Relaxed surfaces of Zr3NbN (Pm-3m)

Miller indices refer to the conventional cell with roughly a = 4.5 Å. A slab's termination, or an adsorbate's site, needn't be the most stable one. Unless it was free, the lattice is the bulk crystal's, which may come from another functional.

A (100) slab (3 N, 3 Nb and 9 Zr atoms), relaxed in r2SCAN with the first 5 atoms held:
15
Lattice="4.4968 0 0 0 4.4968 0 0 0 26.2419" pbc="T T F"
Nb 0 0 11.997
Zr 2.248 2.248 11.997
Zr 2.248 0 14.245
Zr 0 2.248 14.245
N 2.248 2.248 14.245
Zr 2.248 2.248 7.607
Nb 0 0 7.717
Zr 2.248 0 9.753
Zr 0 2.248 9.753
N 2.248 2.248 9.783
Zr 2.248 2.248 16.478
Nb 0 0 16.557
Zr 2.248 0 18.634
Zr 0 2.248 18.634
N 2.248 2.248 18.921

A (310) slab (8 N, 8 Nb and 24 Zr atoms), relaxed in r2SCAN with the first 15 atoms held:
40
Lattice="4.4968 0 0 0 14.22 0 0 0 27.087" pbc="T T F"
Zr 2.248 2.133 11.766
Zr 2.248 9.243 11.766
Zr 0 0 12.477
N 2.248 0 12.477
Nb 0 7.11 12.477
Zr 2.248 4.977 13.188
Zr 2.248 12.087 13.188
Nb 0 2.844 13.899
Zr 0 9.954 13.899
N 2.248 9.954 13.899
Zr 2.248 0.711 14.61
Zr 2.248 7.821 14.61
Zr 0 5.688 15.321
N 2.248 5.688 15.321
Nb 0 12.798 15.321
Zr 2.248 0.488 7.573
N 2.248 12.666 8.077
Zr 0 12.724 8.38
Zr 2.248 3.316 8.992
Zr 2.248 10.658 9.05
Nb 0 1.347 9.469
N 2.248 8.463 9.483
Zr 0 8.546 9.742
Zr 2.248 13.53 10.368
Zr 2.248 6.471 10.453
N 2.248 4.278 10.912
Nb 0 11.336 11.022
Zr 0 4.23 11.085
Zr 2.248 3.57 16.003
Zr 2.248 10.527 16.143
Nb 0 8.434 16.611
Zr 0 1.427 16.685
N 2.248 1.436 16.656
Zr 2.248 6.356 17.386
Zr 2.248 13.509 17.486
Nb 0 4.195 17.948
N 2.248 11.43 18.069
Zr 0 11.423 18.261
Zr 2.248 2.15 18.717
Nb 0 0.159 19.223
